Relaxed point defects in CaCd3S4 (Pmn21)

Each is one defect in a periodic cell, named by the atoms that it adds and removes. Nearby atoms may have rearranged, and its site needn't be the most stable one. Unless it was free, the lattice is the bulk crystal's, which may come from another functional.

One S vacancy (Ca6Cd18S23, charge +2), relaxed in r2SCAN+rVV10:
47
Lattice="0 7.3551 -6.7571 8.4874 0 -6.7571 -8.4874 -7.3551 -6.7571" pbc="T T T"
S -0.038 -1.153 -17.311
Cd 0.035 1.438 -16.782
Ca -0.003 -1.203 -14.493
S 0.01 -6.051 -14.295
S -2.269 -2.558 -14.318
S -4.213 1.18 -14.262
S 0.002 1.45 -14.257
S 6.314 4.859 -14.346
S 4.238 1.219 -14.191
Cd -2.132 -4.94 -13.563
Cd -4.307 -1.279 -13.637
Cd -2.177 2.506 -13.541
Cd 2.166 2.509 -13.514
S -4.339 -1.372 -11.088
S -2.033 -4.944 -11.016
S 2.097 -4.939 -11.043
S 4.313 -1.245 -10.997
S 6.479 2.435 -10.973
S 2.086 2.533 -10.991
S -2.171 2.624 -11.007
S 4.258 5.906 -10.99
Ca -4.274 -6.252 -10.236
Cd -6.382 -2.542 -10.15
Ca -4.204 1.11 -10.129
Cd 6.299 4.763 -10.106
Cd 2.119 4.923 -10.113
Cd -2.688 -2.819 -10.014
Cd 2.716 -2.811 -10.023
Ca 4.248 1.268 -10.038
Cd -0.055 2 -9.971
S 2.196 -2.471 -7.651
S -6.195 -2.536 -7.598
S -2.178 -2.45 -7.642
S -0.016 1.366 -7.606
S 2.105 4.857 -7.589
S 4.212 1.162 -7.339
Cd -6.325 -4.928 -6.845
Cd -4.226 -1.228 -6.767
Ca 0.019 -1.182 -6.774
Cd 4.262 -1.309 -6.75
Cd -2.153 2.482 -6.734
Cd 2.127 2.487 -6.734
Ca -0.029 6.143 -6.571
S 2.02 2.466 -4.21
S 0.046 -1.176 -4.086
Cd -2.061 -2.338 -3.354
Cd 0.012 1.244 -3.306

One S vacancy (Ca6Cd18S23, charge -2), relaxed in r2SCAN+rVV10:
47
Lattice="0 7.3551 -6.7571 8.4874 0 -6.7571 -8.4874 -7.3551 -6.7571" pbc="T T T"
S 0.028 -1.249 -17.094
S 0.122 1.494 -14.559
S 4.178 1.14 -14.422
S -2.294 -2.535 -14.28
S 6.437 4.962 -14.261
Ca 0.061 -1.184 -14.005
S -4.154 1.181 -14.045
Cd -1.99 2.496 -13.562
Cd -2.155 -4.912 -13.458
Cd 2.185 2.549 -13.547
Cd -4.313 -1.289 -13.422
S 0.037 -1.141 -11.105
S 6.367 2.461 -11.118
S 4.192 -1.404 -10.975
S -2.128 2.524 -10.974
S 2.06 2.522 -10.979
S -1.867 -4.847 -10.94
S -4.343 -1.376 -10.865
S 4.279 6.059 -10.848
Ca -4.557 1.337 -10.485
Cd 0.687 -5.201 -10.41
Cd -2.045 -2.373 -10.29
Cd -0.041 1.238 -10.268
Cd 2.061 -2.799 -10.187
Ca 4.223 1.148 -10.119
Cd 6.366 4.783 -10.074
Cd 2.084 4.926 -10.13
Ca -4.104 -6.067 -10.003
Cd -6.384 -2.671 -9.905
S 8.287 1.254 -7.754
S -2.222 -2.472 -7.701
S -0.039 1.393 -7.69
S 2.075 4.933 -7.56
S 2.306 -2.383 -7.542
S -6.278 -2.871 -7.363
S 4.187 1.22 -7.398
Ca 0.004 -1.195 -6.903
Cd -2.237 2.482 -6.931
Cd -4.331 -1.34 -6.799
Cd 2.069 2.517 -6.767
Cd 4.333 -1.238 -6.646
Ca 0.076 6.328 -6.31
Cd -6.584 -5.448 -6.241
S -0.03 -1.247 -4.189
S 2.075 2.374 -4.22
Cd -0.074 1.214 -3.492
Cd -2.135 -2.435 -3.32

One S vacancy (Ca6Cd18S23, charge -1, atomic moments summing to 0.5 μB), relaxed in r2SCAN+rVV10:
47
Lattice="0 7.3551 -6.7571 8.4874 0 -6.7571 -8.4874 -7.3551 -6.7571" pbc="T T T"
S 0.031 -1.188 -17.168
S 0.094 1.538 -14.585
S 4.192 1.157 -14.425
S -0.083 -6.063 -14.349
S -2.292 -2.533 -14.315
S 6.359 4.899 -14.276
S 2.217 -2.753 -14.185
Ca 0.03 -1.138 -14.068
S -4.259 1.219 -13.922
Cd -2.029 2.516 -13.552
Cd 2.183 2.53 -13.542
Cd -2.165 -4.908 -13.45
Cd -4.308 -1.304 -13.423
S 0.012 -1.163 -11.165
S 6.426 2.437 -11.061
S 4.186 -1.459 -11
S -2.071 2.494 -10.979
S 2.072 2.509 -10.993
S -1.922 -4.866 -10.921
S -4.331 -1.377 -10.87
S 4.255 6.05 -10.881
Ca -4.476 1.311 -10.479
Cd 0.605 -5.255 -10.391
Cd 1.985 -2.707 -10.288
Cd -2.053 -2.394 -10.282
Ca 4.234 1.119 -10.156
Cd 0.003 1.208 -10.239
Cd 6.363 4.802 -10.115
Cd 2.09 4.901 -10.104
Cd -6.399 -2.647 -9.988
Ca -4.132 -6.106 -9.919
S -2.192 -2.461 -7.699
S 2.268 -2.439 -7.666
S -0.012 1.346 -7.673
S 2.095 4.89 -7.541
S 4.215 1.194 -7.435
Cd -2.198 2.43 -6.879
Cd -4.275 -1.301 -6.81
Ca 0.03 -1.22 -6.819
Cd 2.099 2.47 -6.755
Cd 4.263 -1.262 -6.685
Ca 0.004 6.208 -6.396
Cd -6.564 -5.075 -6.231
S 2.098 2.365 -4.199
S -0.024 -1.226 -4.101
Cd -0.018 1.229 -3.361
Cd -2.13 -2.472 -3.327

One Ca vacancy (Ca5Cd18S24, charge -2), relaxed in r2SCAN+rVV10:
47
Lattice="0 7.3551 -6.7571 8.4874 0 -6.7571 -8.4874 -7.3551 -6.7571" pbc="T T T"
S -0.007 -1.185 -17.664
Cd -0.011 1.231 -16.763
S 6.326 4.898 -14.457
S -0.005 -6.01 -14.449
S -0.012 1.129 -14.271
S -1.978 -2.36 -14.222
S 1.887 -2.364 -14.241
S 4.256 1.152 -14.206
S -4.3 1.185 -14.087
Cd -2.08 -4.758 -13.576
Cd 2.045 2.345 -13.565
Cd -4.134 -1.338 -13.529
Cd -2.053 2.351 -13.526
S -2.031 -4.91 -11.005
S 2.004 -4.892 -10.987
S -4.302 -1.43 -10.963
S 4.226 -1.368 -10.972
S -2.038 2.478 -10.953
S 2.045 2.501 -10.993
S 6.445 2.568 -10.978
S 4.304 6.021 -10.94
Cd 2.078 4.935 -10.286
S -0.014 -1.213 -10.228
Ca -4.262 1.159 -10.2
Ca 4.257 1.212 -10.195
Ca -4.233 -6.132 -10.054
Cd -2.172 -2.543 -10.109
Cd 2.138 -2.535 -10.081
Cd 0.019 1.308 -10.081
Cd -6.462 -2.446 -9.971
Cd 6.446 4.931 -9.953
S 2.255 4.893 -7.716
S -2.356 -2.593 -7.528
S 2.333 -2.574 -7.507
S 4.28 1.223 -7.463
S 0.018 1.49 -7.508
Ca -0.022 -1.226 -7.293
Cd -6.416 -4.748 -6.802
Cd -4.445 -1.359 -6.783
Cd -2.183 2.53 -6.771
Ca 0.052 6.156 -6.831
Cd 4.325 -1.236 -6.725
Cd 2.201 2.547 -6.748
S 0.004 -1.174 -4.367
S 2.072 2.53 -4.203
Cd -2.058 -2.438 -3.52
Cd 0.002 1.24 -3.498

One Ca vacancy (Ca5Cd18S24, charge -1, atomic moments summing to 0.7 μB), relaxed in r2SCAN+rVV10:
47
Lattice="0 7.3551 -6.7571 8.4874 0 -6.7571 -8.4874 -7.3551 -6.7571" pbc="T T T"
S -0.022 -1.189 -17.663
Cd -0.011 1.223 -16.85
S -0.024 -6.002 -14.451
S 6.313 4.894 -14.447
S 2.007 -2.396 -14.299
S -0.013 1.252 -14.328
S -1.944 -2.338 -14.228
S 4.27 1.156 -14.198
S -4.321 1.17 -14.104
Cd -2.097 -4.753 -13.588
Cd -4.131 -1.361 -13.536
Cd -2.132 2.334 -13.472
Cd 2.103 2.365 -13.521
S -2.027 -4.898 -11.019
S 2.016 -4.887 -10.988
S -4.289 -1.423 -10.972
S 2.04 2.497 -10.977
S 6.441 2.559 -10.967
S 4.227 -1.364 -10.945
S -2.035 2.481 -10.936
S 4.294 6.013 -10.936
Cd 2.07 4.936 -10.272
S -0.015 -1.207 -10.227
Ca -4.253 1.161 -10.188
Ca 4.254 1.219 -10.158
Ca -4.232 -6.135 -10.086
Cd -2.161 -2.534 -10.135
Cd 2.133 -2.529 -10.085
Cd -6.465 -2.442 -10.058
Cd 0.02 1.316 -10.053
Cd 6.417 4.915 -9.965
S 2.255 4.888 -7.707
S -2.386 -2.639 -7.547
S 2.325 -2.584 -7.518
S 0.015 1.473 -7.49
S 4.275 1.219 -7.433
Ca -0.034 -1.241 -7.285
Cd -6.448 -4.8 -6.787
Cd -2.162 2.54 -6.752
Ca 0.043 6.151 -6.845
Cd -4.39 -1.303 -6.724
Cd 4.314 -1.244 -6.716
Cd 2.192 2.542 -6.745
S -0.001 -1.18 -4.368
S 2.062 2.527 -4.197
Cd -2.049 -2.431 -3.496
Cd -0.005 1.229 -3.505

One Cd vacancy (Ca6Cd17S24, charge -2), relaxed in r2SCAN+rVV10:
47
Lattice="0 7.3551 -6.7571 8.4874 0 -6.7571 -8.4874 -7.3551 -6.7571" pbc="T T T"
S -0.029 -1.183 -17.51
Cd -0.003 1.321 -16.804
S -0.039 -5.998 -14.35
S -2.165 -2.641 -14.342
S 6.307 4.937 -14.349
S 0.066 1.248 -14.244
S -4.182 1.147 -13.782
Cd 2.265 2.402 -13.678
Cd -4.148 -1.361 -13.485
Ca 0.104 -1.392 -13.501
Cd -2.032 2.446 -13.458
Cd -2.124 -5.033 -13.417
S 1.842 -4.798 -11.11
S 4.243 -1.288 -11.053
S 2.111 2.518 -11.085
S 6.389 2.525 -11.135
S -4.263 -1.475 -10.936
S -1.976 2.586 -10.897
S 4.242 6.145 -10.851
S -2.191 -4.956 -10.849
Ca -4.355 1.251 -10.825
S 0.01 -1.182 -10.743
Cd 2.167 -2.55 -10.173
Cd 0.067 1.31 -10.17
Cd 2.1 4.899 -10.19
Cd -2.102 -2.522 -10.114
Ca 4.263 1.23 -10.115
Cd 6.352 4.867 -10.132
Cd -6.423 -2.475 -9.969
Ca -4.408 -6.047 -9.708
S -4.2 1.174 -7.842
S -2.17 -2.52 -7.565
S 2.28 -2.496 -7.594
S 0.019 1.417 -7.62
S 2.227 4.874 -7.64
S -6.203 -2.677 -7.514
S 4.167 1.194 -7.414
Cd -2.215 2.474 -6.953
Cd -4.301 -1.226 -6.911
Ca 0.043 -1.179 -6.89
Cd 2.118 2.527 -6.686
Ca 0.056 6.221 -6.725
Cd 4.267 -1.235 -6.647
S 0.017 -1.145 -4.154
S 1.978 2.499 -4.177
Cd -2.113 -2.356 -3.399
Cd -0.109 1.316 -3.312

One Cd vacancy (Ca6Cd17S24, charge -1, atomic moments summing to 0.6 μB), relaxed in r2SCAN+rVV10:
47
Lattice="0 7.3551 -6.7571 8.4874 0 -6.7571 -8.4874 -7.3551 -6.7571" pbc="T T T"
S -0.008 -1.197 -17.495
Cd -0.047 1.306 -16.846
S -2.184 -2.632 -14.356
S -0.046 -5.983 -14.315
S 2.255 -2.618 -14.259
S 0.083 1.293 -14.304
S 6.303 4.918 -14.342
S -4.194 1.156 -13.775
Cd 2.28 2.408 -13.643
Cd -4.166 -1.361 -13.486
Ca 0.031 -1.329 -13.516
Cd -2.027 2.442 -13.462
Cd -2.167 -5.009 -13.423
S 1.856 -4.769 -11.095
S 4.253 -1.292 -11.055
S 2.105 2.519 -11.075
S 6.409 2.514 -11.129
S -2.193 -4.941 -10.863
S -4.264 -1.489 -10.929
S -1.957 2.585 -10.908
S 4.241 6.126 -10.87
S -0.008 -1.169 -10.771
Ca -4.302 1.227 -10.841
Cd 2.15 -2.461 -10.176
Cd 2.103 4.896 -10.178
Cd -2.095 -2.515 -10.103
Ca 4.266 1.236 -10.121
Cd 0.073 1.316 -10.142
Cd 6.341 4.858 -10.148
Cd -6.414 -2.52 -10
Ca -4.381 -6.088 -9.715
S -4.22 1.16 -7.862
S -2.162 -2.522 -7.562
S 2.274 -2.511 -7.618
S 0.016 1.398 -7.602
S 2.224 4.865 -7.63
S 4.167 1.181 -7.421
Cd -2.22 2.454 -6.951
Cd -4.256 -1.226 -6.887
Ca 0.052 -1.189 -6.841
Cd 4.264 -1.249 -6.662
Cd 2.118 2.514 -6.696
Ca 0.052 6.194 -6.721
S 2.009 2.474 -4.175
S 0.018 -1.134 -4.104
Cd -2.11 -2.367 -3.385
Cd -0.082 1.329 -3.308

One interstitial S atom (Ca6Cd18S25, charge -2), relaxed in r2SCAN+rVV10:
49
Lattice="0 7.3551 -6.7571 8.4874 0 -6.7571 -8.4874 -7.3551 -6.7571" pbc="T T T"
S -0.062 -1.104 -17.562
Cd -0.044 1.369 -16.843
S -0.024 -6.014 -14.493
S 2.041 -2.529 -14.367
S 6.446 4.853 -14.369
S -2.142 -2.455 -14.306
S -0.035 1.319 -14.332
S 4.334 1.166 -14.214
S -4.286 1.155 -14.082
Cd -2.174 -4.907 -13.65
Cd -4.233 -1.329 -13.463
Cd -2.124 2.395 -13.393
Cd 2.159 2.364 -13.384
Ca -0.007 -1.187 -13.067
S 2.041 -0.127 -11.75
S -2.134 -4.933 -11.082
S 4.422 6.205 -11.098
S 1.988 -4.775 -10.99
S 6.399 2.545 -11.015
S -4.434 -1.311 -10.937
S -1.851 2.305 -10.886
S 2.167 2.928 -10.894
S 4.698 -1.609 -10.766
Ca 4.144 1.068 -10.458
S -0.444 -1.443 -10.261
Cd 2.224 5.283 -10.254
Cd 2.181 -2.293 -10.227
Cd 0.327 1.182 -10.206
Ca -4.243 1.295 -10.171
Cd -1.623 4.743 -10.171
Cd -6.537 -2.472 -10.109
Cd 6.365 4.905 -10.103
Ca -4.307 -6.073 -10.043
Cd -2.555 -2.692 -9.961
S 2.289 -2.592 -7.663
S 4.25 1.181 -7.668
S 2.217 4.941 -7.687
S 0.107 1.359 -7.637
S -2.511 -2.639 -7.435
Ca -0.109 -1.343 -7.376
Cd 4.302 -1.285 -6.925
Cd 2.221 2.511 -6.894
Cd -6.429 -4.885 -6.766
Cd -2.044 2.456 -6.821
Ca 0.061 6.205 -6.727
Cd -4.458 -1.27 -6.49
S 0.116 -1.085 -4.465
S 2.038 2.543 -4.325
Cd -0.038 1.268 -3.56

One interstitial S atom (Ca6Cd18S25, charge -1, atomic moments summing to 0.7 μB), loosely relaxed in r2SCAN+rVV10:
49
Lattice="0 7.3551 -6.7571 8.4874 0 -6.7571 -8.4874 -7.3551 -6.7571" pbc="T T T"
S -0.067 -1.11 -17.585
Cd -0.035 1.341 -16.84
S -0.019 -6.018 -14.47
S 2.101 -2.537 -14.397
S 6.406 4.851 -14.437
S -2.139 -2.451 -14.295
S -0.012 1.282 -14.315
S -4.263 1.171 -14.203
S 4.283 1.154 -14.119
Cd -2.153 -4.896 -13.63
Cd -4.232 -1.286 -13.521
Cd -2.131 2.404 -13.479
Cd 2.124 2.405 -13.435
Ca 0.034 -1.236 -13.14
S 2.102 -0.39 -11.605
S -2.076 -4.857 -11.061
S 4.397 6.108 -11.09
S 2.009 -4.837 -11.018
S -4.452 -1.272 -10.993
S -1.967 2.379 -10.957
S 6.384 2.535 -10.961
S 2.031 2.791 -10.926
S 4.725 -1.543 -10.792
Ca 4.121 1.104 -10.383
S -0.405 -1.273 -10.298
Ca -4.274 -6.101 -10.161
Cd -1.585 4.766 -10.219
Cd 2.218 5.162 -10.242
Cd -6.53 -2.46 -10.142
Cd 2.245 -2.47 -10.139
Ca -4.254 1.27 -10.082
Cd 0.144 1.283 -10.109
Cd 6.388 4.903 -10.079
Cd -2.542 -2.584 -10.045
S 2.22 4.928 -7.694
S 2.286 -2.563 -7.62
S 4.243 1.201 -7.609
S 0.047 1.436 -7.565
S -2.433 -2.59 -7.519
Ca -0.073 -1.255 -7.309
Cd 4.326 -1.26 -6.901
Cd -6.39 -4.907 -6.813
Cd 2.208 2.529 -6.845
Ca 0.041 6.179 -6.756
Cd -2.113 2.505 -6.747
Cd -4.404 -1.326 -6.523
S 0.166 -1.083 -4.455
S 2.029 2.543 -4.297
Cd -0.036 1.269 -3.524

One interstitial Ca atom (Ca7Cd18S24, charge +2), relaxed in r2SCAN+rVV10:
49
Lattice="0 7.3551 -6.7571 8.4874 0 -6.7571 -8.4874 -7.3551 -6.7571" pbc="T T T"
S 0.001 -1.177 -17.252
Cd 0.014 1.366 -16.908
S -3.974 0.979 -14.373
S 0.03 1.727 -14.432
S 2.127 -2.649 -14.256
Ca 0.014 -0.885 -14.325
S 0.036 -5.984 -14.171
S -2.088 -2.64 -14.243
S 6.362 4.805 -14.242
S 4.214 1.158 -14.039
Cd -2.161 2.564 -13.482
Cd -4.179 -1.409 -13.423
Cd 2.199 2.571 -13.427
Ca 0.031 -3.625 -12.535
S 0 -1.232 -11.189
S -2.02 -4.783 -11.123
S 2.064 -4.811 -11.113
S -2.085 2.459 -10.973
S 4.303 -1.463 -10.931
S -4.295 -1.289 -10.901
S 6.499 2.429 -10.896
S 1.98 2.495 -10.924
S 4.239 5.892 -10.936
Ca -4.199 -6.208 -10.34
Ca 4.206 1.145 -10.283
Cd -0.043 1.202 -10.197
Cd -6.311 -2.576 -10.081
Cd 2.105 -2.355 -10.12
Cd -2.119 -2.336 -10.143
Cd 6.315 4.78 -10.075
Ca -4.279 1.265 -9.996
Cd 2.086 4.851 -10.027
S -0.059 1.234 -7.655
S -2.265 -2.45 -7.642
S 2.155 -2.457 -7.625
S 4.025 1.009 -7.518
S 2.215 4.833 -7.49
Cd 6.056 2.22 -6.981
Cd -5.98 -5.157 -6.946
Cd 1.994 2.42 -6.772
Cd 4.253 -1.434 -6.721
Cd -4.303 -1.329 -6.687
Cd -2.094 2.398 -6.697
Ca -0.048 -1.262 -6.629
Ca 0.032 6.117 -6.546
S 2.022 2.448 -4.206
S 0.005 -1.205 -3.915
Cd -2.058 -2.545 -3.265
Cd 0.03 1.23 -3.237

One interstitial Cd atom (Ca6Cd19S24, charge +2), relaxed in r2SCAN+rVV10:
49
Lattice="0 7.3551 -6.7571 8.4874 0 -6.7571 -8.4874 -7.3551 -6.7571" pbc="T T T"
S -0.007 -1.211 -17.585
Cd 0.029 1.222 -16.976
S 0.029 1.76 -14.529
S -4.019 1.016 -14.417
S 2.03 -2.574 -14.281
S -1.996 -2.549 -14.253
S 6.308 4.735 -14.289
S 0.036 -5.925 -14.22
S 4.189 1.148 -14.105
Ca 0.024 -0.761 -13.836
Cd -2.169 2.547 -13.533
Cd 2.19 2.565 -13.455
Cd -4.137 -1.375 -13.441
Cd 0.042 -3.623 -12.516
S 2.016 -4.789 -11.161
S -1.94 -4.742 -11.138
S -0.006 -1.311 -11.068
S -2.078 2.403 -11.012
S 4.278 -1.452 -10.932
S -4.305 -1.307 -10.913
S 1.977 2.436 -10.946
S 6.46 2.425 -10.879
S 4.275 5.881 -10.905
Ca -4.14 -6.195 -10.413
Ca 4.202 1.133 -10.178
Cd -6.41 -2.511 -10.131
Cd -2.179 -2.373 -10.073
Cd -0.049 1.214 -10.116
Ca -4.321 1.261 -10.065
Cd 6.417 4.818 -10.1
Cd 2.136 -2.414 -10.049
Cd 2.141 4.797 -10.048
S -2.295 -2.431 -7.574
S 2.15 -2.429 -7.556
S -0.049 1.215 -7.59
S 2.306 4.783 -7.519
S 4.083 1.031 -7.418
Cd -6.017 -5.076 -7.006
Cd 6.11 2.318 -6.993
Ca 0.042 6.108 -6.866
Cd 4.28 -1.435 -6.68
Cd -4.374 -1.319 -6.691
Cd -2.133 2.36 -6.673
Cd 2.012 2.414 -6.718
Ca -0.066 -1.276 -6.539
S 2.052 2.458 -4.164
S 0.012 -1.238 -3.805
Cd -2.105 -2.598 -3.307
Cd 0.027 1.252 -3.283

S in place of one Ca atom (Ca5Cd18S25, charge +2), relaxed in r2SCAN+rVV10:
48
Lattice="0 7.3551 -6.7571 8.4874 0 -6.7571 -8.4874 -7.3551 -6.7571" pbc="T T T"
S 0.141 -1.108 -18.047
Cd -0.064 1.112 -16.847
S -0.018 -5.881 -14.365
S 2.05 -2.455 -14.378
S -0.125 1.252 -14.302
S 4.182 1.167 -14.16
S 6.244 4.841 -14.226
S -4.329 1.262 -14.034
S -1.705 -2.156 -13.85
Cd 2.043 2.456 -13.648
Cd -2.179 2.511 -13.481
Cd -2.174 -5.298 -13.336
S -0.115 -1.208 -13.206
Cd -4.252 -1.114 -13.239
S 2.004 2.515 -11.098
Cd 6.514 4.985 -11.086
S 4.267 6.07 -11.079
S 4.239 -1.407 -11.03
S -0.097 -1.192 -11.045
S 6.458 2.504 -11.049
S -2.094 -4.935 -10.882
S 1.917 -4.867 -10.874
S -2.071 2.517 -10.942
S -4.293 -1.389 -10.77
Ca 4.224 1.207 -10.34
Cd -6.55 -2.485 -10.164
Cd 2.15 -2.491 -10.169
Cd 2.28 4.82 -10.161
Cd -2.177 -2.557 -10.108
Ca -4.297 1.235 -10.127
Cd 0.004 1.425 -10.118
Ca -4.322 -6.172 -9.99
S 2.009 -2.464 -7.655
S -2.166 -2.464 -7.582
S 4.221 1.182 -7.597
S 0.04 1.261 -7.614
S 2.56 4.796 -7.638
Ca 0.177 6.124 -7.382
Cd 4.092 -1.264 -6.884
Cd -2.132 2.362 -6.858
Cd -4.323 -1.331 -6.841
Cd 2.154 2.453 -6.774
Cd -6.455 -4.78 -6.632
Ca -0.057 -1.203 -6.448
S 2.057 2.499 -4.25
S 0.045 -1.206 -3.685
Cd 0.001 1.38 -3.377
Cd -2.18 -2.487 -3.277

S in place of one Ca atom (Ca5Cd18S25, charge -2), relaxed in r2SCAN+rVV10:
48
Lattice="0 7.3551 -6.7571 8.4874 0 -6.7571 -8.4874 -7.3551 -6.7571" pbc="T T T"
S 0.041 -1.189 -17.614
Cd 0.118 1.268 -17.05
S 0.373 2.087 -14.664
S -0.091 -6.025 -14.458
S 6.469 4.875 -14.355
S 1.873 -2.277 -14.292
S -2.011 -2.393 -14.185
S -4.638 1.04 -14.215
S 4.49 1.022 -13.994
S -0.683 0.581 -13.685
Cd -2.162 -4.781 -13.611
Cd -4.196 -1.418 -13.545
Cd 2.511 2.441 -13.402
Cd -2.567 2.19 -13.267
S -2.038 -5.004 -11.055
S 2.175 -4.862 -11.132
S -4.252 -1.445 -10.964
S 6.516 2.584 -10.959
S 4.27 -1.402 -10.91
S 2 2.409 -10.937
S 4.312 5.932 -10.925
S -2.217 2.448 -10.728
Cd -0.105 1.115 -10.328
Ca 4.308 1.201 -10.257
Cd 2.072 4.87 -10.269
S -0.032 -1.4 -10.187
Ca -4.241 -6.207 -10.124
Cd -2.203 -2.683 -10.077
Cd 2.195 -2.586 -10.046
Cd -6.392 -2.503 -10.011
Ca -4.367 1.059 -9.939
Cd 6.476 4.933 -9.914
S 2.233 4.749 -7.714
S 0.056 1.254 -7.648
S -2.416 -2.825 -7.494
S 2.498 -2.52 -7.491
S 4.284 1.181 -7.519
Ca -0.025 -1.484 -7.282
Cd -6.543 -4.678 -6.917
Cd 2.134 2.379 -6.812
Cd -1.932 2.48 -6.751
Ca 0.172 6.183 -6.786
Cd -4.405 -1.514 -6.696
Cd 4.468 -1.214 -6.699
S 0.01 -1.236 -4.363
S 2.07 2.487 -4.253
Cd 0.026 1.182 -3.492
Cd -2.024 -2.456 -3.4

S in place of one Ca atom (Ca5Cd18S25, charge +3, atomic moments summing to 0.7 μB), loosely relaxed in r2SCAN+rVV10:
48
Lattice="0 7.3551 -6.7571 8.4874 0 -6.7571 -8.4874 -7.3551 -6.7571" pbc="T T T"
S 0.111 -1.157 -18.04
Cd -0.059 1.043 -16.879
S 2.171 -2.443 -14.437
S 4.233 1.127 -14.418
S -0.088 -5.871 -14.332
S 6.218 4.832 -14.207
S -0.105 0.992 -14.102
S -1.738 -1.977 -14.036
S -4.404 1.301 -13.908
Cd 2.277 2.442 -13.607
S -0.147 -1.031 -13.383
Cd -2.249 2.553 -13.445
Cd -4.256 -1.156 -13.291
Cd -2.213 -5.423 -13.183
S -0.088 -1.019 -11.225
S 4.238 -1.344 -11.061
S 6.414 2.436 -11.121
S 2.074 2.506 -11.102
Cd 6.489 4.91 -11.057
S 4.282 6.068 -11.009
S -2.03 2.597 -10.945
S 1.835 -4.81 -10.82
S -4.26 -1.421 -10.81
S -2.088 -4.953 -10.742
Ca -4.305 1.251 -10.399
Cd -6.52 -2.491 -10.244
Cd -2.101 -2.505 -10.184
Cd 2.173 -2.429 -10.174
Ca 4.237 1.216 -10.151
Cd 0.032 1.478 -10.132
Cd 2.273 4.818 -10.148
Ca -4.348 -6.187 -9.89
S 1.977 -2.531 -7.662
S -2.081 -2.485 -7.647
S 0.048 1.233 -7.642
S 2.525 4.761 -7.625
S 4.173 1.125 -7.442
Ca 0.156 6.117 -7.395
Cd -4.196 -1.279 -6.861
Cd -2.14 2.332 -6.934
Cd 4.05 -1.341 -6.805
Cd 2.103 2.443 -6.715
Cd -6.573 -4.737 -6.585
Ca -0.027 -1.198 -6.41
S 2.037 2.464 -4.191
S 0.048 -1.196 -3.652
Cd -0.055 1.388 -3.349
Cd -2.202 -2.424 -3.246

S in place of one Ca atom (Ca5Cd18S25, charge +1, atomic moments summing to 0.7 μB), loosely relaxed in r2SCAN+rVV10:
48
Lattice="0 7.3551 -6.7571 8.4874 0 -6.7571 -8.4874 -7.3551 -6.7571" pbc="T T T"
S 0.131 -1.111 -18.042
Cd -0.021 1.158 -16.876
S 2.082 -2.411 -14.421
S -0.019 1.287 -14.381
S 0.024 -5.876 -14.348
S 4.211 1.192 -14.165
S 6.248 4.837 -14.246
S -4.262 1.259 -14.058
S -1.942 -2.348 -13.775
Cd 2.056 2.481 -13.655
Cd -2.057 2.466 -13.536
Cd -2.098 -5.011 -13.375
Cd -4.239 -1.124 -13.273
S -0.342 -1.379 -13.051
S 1.981 2.482 -11.09
S 6.473 2.5 -11.05
Cd 6.513 4.986 -11.082
S 4.243 6.028 -11.078
S 1.959 -4.854 -10.962
S 4.207 -1.387 -10.994
S -2.064 2.513 -10.972
S -2.111 -4.969 -10.867
S -0.2 -1.293 -10.913
S -4.307 -1.363 -10.784
Ca 4.226 1.225 -10.319
Cd -6.534 -2.482 -10.172
Cd 2.092 -2.501 -10.168
Cd -0.032 1.319 -10.166
Cd 2.236 4.789 -10.158
Ca -4.294 1.248 -10.136
Ca -4.323 -6.208 -10.005
Cd -2.292 -2.632 -9.997
S 2.072 -2.419 -7.642
S 4.312 1.249 -7.58
S 0.061 1.266 -7.638
S 2.501 4.812 -7.637
S -2.169 -2.446 -7.494
Ca 0.148 6.152 -7.352
Cd 4.143 -1.193 -6.889
Cd -2.106 2.361 -6.864
Cd -4.341 -1.307 -6.812
Cd 2.185 2.443 -6.805
Cd -6.369 -4.72 -6.725
Ca -0.022 -1.19 -6.46
S 2.071 2.489 -4.278
S 0.03 -1.194 -3.696
Cd -2.19 -2.494 -3.307
Cd 0.024 1.396 -3.348

S in place of one Ca atom (Ca5Cd18S25, charge -1, atomic moments summing to 0.7 μB), relaxed in r2SCAN+rVV10:
48
Lattice="0 7.3551 -6.7571 8.4874 0 -6.7571 -8.4874 -7.3551 -6.7571" pbc="T T T"
S 0.021 -1.236 -17.664
Cd -0.002 1.224 -17.227
S 0.427 1.641 -14.654
S -0.07 -6.027 -14.419
S 6.396 4.85 -14.411
S 1.893 -2.287 -14.259
S -1.972 -2.322 -14.215
S -4.599 1.066 -14.244
Cd -2.124 -4.74 -13.63
Cd -4.182 -1.391 -13.537
S -0.67 0.472 -13.459
Cd 2.549 2.402 -13.398
Cd -2.608 2.264 -13.332
S -2.096 -4.928 -11.061
S 2.107 -4.897 -11.053
S -4.268 -1.426 -10.97
S 4.305 5.934 -10.964
S 4.258 -1.437 -10.924
S 2.03 2.414 -10.947
S 6.481 2.557 -10.923
S -2.138 2.42 -10.841
Cd 2.083 4.873 -10.283
Ca -4.288 -6.205 -10.184
S -0.025 -1.344 -10.156
Cd -0.031 1.17 -10.183
Ca 4.296 1.156 -10.206
Cd -2.2 -2.605 -10.084
Cd 2.165 -2.576 -10.057
Cd -6.397 -2.481 -9.983
Ca -4.317 1.082 -9.983
Cd 6.443 4.925 -9.957
S 2.269 4.792 -7.732
S 0.08 1.356 -7.583
S -2.33 -2.786 -7.503
S 2.409 -2.595 -7.492
S 4.301 1.192 -7.475
S -3.967 1.006 -7.288
Ca -0.011 -1.35 -7.237
Cd -6.532 -4.687 -6.867
Cd 2.191 2.453 -6.778
Ca 0.122 6.128 -6.847
Cd -4.373 -1.508 -6.712
Cd 4.403 -1.247 -6.74
Cd -1.963 2.508 -6.703
S 0.016 -1.217 -4.338
S 2.038 2.524 -4.234
Cd -2.02 -2.472 -3.455
Cd 0.02 1.198 -3.464
